Relaxed point defects in Zn3BeSe4 (P-43m)

Each is one defect in a periodic cell, named by the atoms that it adds and removes. Nearby atoms may have rearranged, and its site needn't be the most stable one. Unless it was free, the lattice is the bulk crystal's, which may come from another functional.

Te in place of one Se atom (Be6Se23TeZn18, charge -2), relaxed in r2SCAN:
48
Lattice="-5.5405 -5.5405 5.5405 -5.5405 5.5405 5.5405 -5.5405 0 -11.0809" pbc="T T T"
Se -6.859 1.003 -6.755
Zn -7.873 3.176 -6.09
Zn -8.326 -2.737 -5.562
Be -5.529 -0.168 -5.508
Se -9.675 1.398 -4.367
Se -4.254 1.297 -4.258
Te -9.949 -4.074 -4.075
Se -6.853 -1.366 -4.15
Zn -11.042 2.698 -2.87
Zn -2.819 -0.011 -2.789
Zn -8.378 0.051 -2.847
Zn -5.558 2.772 -2.8
Zn -5.56 -2.783 -2.694
Zn -11.608 -2.394 -2.363
Zn -13.358 -0.591 -2.283
Se -4.233 -1.316 -1.277
Se -6.835 1.297 -1.334
Se -12.335 1.372 -1.266
Se -9.744 4.121 -1.312
Se -9.733 -1.205 -1.245
Zn -8.327 -2.742 -0.005
Be -5.527 0.026 0.015
Be -0.208 0.008 -0.002
Zn -8.268 2.739 -0.008
Be -11.02 0.106 0.086
Se -6.838 -1.315 1.317
Se -4.216 1.363 1.326
Se -6.882 4.257 1.278
Se -12.36 -1.234 1.357
Se -9.709 1.37 1.399
Zn -5.517 -2.856 2.711
Zn -2.789 -0.058 2.757
Zn -13.885 -0.013 2.81
Zn -8.288 -0.03 2.797
Zn -5.575 2.835 2.75
Se -6.972 -4.191 4.183
Se -9.824 -1.295 4.206
Se -4.262 -1.333 4.158
Se -6.866 1.36 4.161
Se -12.415 1.309 4.274
Se -4.473 4.319 4.261
Be -5.48 0.092 5.448
Zn -8.336 -2.694 5.517
Be -11.07 0.061 5.578
Zn -8.389 2.661 5.575
Se -6.848 -1.158 6.598
Se -6.94 4.156 6.844
Se -9.732 1.205 6.915

Te in place of one Se atom (Be12Se47TeZn36), relaxed in r2SCAN:
96
Lattice="5.5405 11.0809 5.5405 5.5405 5.5405 -11.0809 -5.5405 11.0809 -5.5405" pbc="T T T"
Zn 0 13.848 -13.849
Se 1.315 15.291 -12.373
Zn 2.771 8.309 -11.08
Be 0.004 11.077 -11.079
Zn 2.774 13.841 -11.07
Be 0.006 16.62 -11.074
Zn 2.774 19.395 -11.078
Se 4.2 9.802 -9.767
Se 1.313 12.391 -9.776
Se -1.31 15.31 -9.769
Se 4.23 15.309 -9.771
Se 1.317 17.939 -9.77
Se 4.23 20.857 -9.763
Zn 2.767 5.555 -8.31
Zn -2.768 11.092 -8.313
Zn 2.749 11.097 -8.299
Zn 5.531 13.846 -8.31
Zn 0.018 13.853 -8.33
Zn 2.776 16.623 -8.316
Zn 5.543 19.393 -8.307
Zn 2.77 22.169 -8.306
Zn 5.471 8.392 -8.238
Se -1.282 12.398 -6.871
Se 1.319 15.31 -6.863
Se 6.855 15.305 -6.863
Se 4.236 17.93 -6.853
Se 1.315 20.85 -6.856
Se 6.858 20.851 -6.854
Se 4.21 6.857 -6.818
Se 1.31 9.768 -6.849
Se 6.848 9.798 -6.822
Se 4.228 12.389 -6.842
Se 4.231 23.473 -6.845
Zn -2.695 13.935 -5.607
Be 11.005 16.532 -5.615
Zn 2.783 19.397 -5.55
Zn 2.769 2.77 -5.54
Be 0.002 5.537 -5.538
Zn -2.767 8.307 -5.541
Zn 2.75 8.311 -5.523
Be 0.007 11.083 -5.536
Be 5.536 11.093 -5.513
Zn 8.292 13.838 -5.539
Zn 2.766 13.851 -5.54
Be 0.029 16.634 -5.547
Be 5.543 16.612 -5.543
Se 1.304 6.851 -4.227
Se -1.291 9.753 -4.227
Se 4.219 9.769 -4.224
Te -4.221 12.408 -4.225
Se 1.313 12.397 -4.222
Se 6.84 12.403 -4.208
Se -1.278 15.343 -4.231
Se 4.224 15.311 -4.227
Se 9.737 15.286 -4.224
Se 1.332 17.943 -4.24
Se 6.848 17.934 -4.235
Se 4.229 20.855 -4.227
Zn -2.767 5.546 -2.767
Zn 2.781 5.557 -2.79
Zn 0.012 8.302 -2.765
Zn 5.542 8.311 -2.775
Zn 2.767 11.082 -2.763
Zn 0.003 13.854 -2.766
Zn 5.53 13.857 -2.757
Zn -2.77 16.617 -2.771
Zn 2.775 16.629 -2.77
Zn 0.004 19.38 -2.789
Zn 5.543 19.391 -2.774
Zn -2.693 11.027 -2.693
Se 1.315 4.257 -1.342
Se 4.239 6.849 -1.313
Se -1.304 6.855 -1.304
Se 1.312 9.768 -1.31
Se -1.278 12.394 -1.277
Se 4.229 12.389 -1.303
Se 1.319 15.315 -1.312
Se 6.856 15.314 -1.313
Se -1.312 17.937 -1.314
Se 4.237 17.933 -1.309
Se 1.319 20.826 -1.342
Be 0.005 5.542 0.003
Zn 2.773 8.306 -0.01
Be 0.02 11.077 0.019
Be 5.541 11.071 0.004
Zn 2.774 13.852 0.001
Be 0.002 16.623 0.001
Se 1.314 6.855 1.314
Se 4.219 9.765 1.314
Se 1.315 12.403 1.314
Se 6.849 12.393 1.307
Se 4.228 15.312 1.316
Se 1.313 17.935 1.312
Zn 2.76 11.091 2.76
Zn 5.543 13.848 2.768
Se 4.212 12.39 4.213
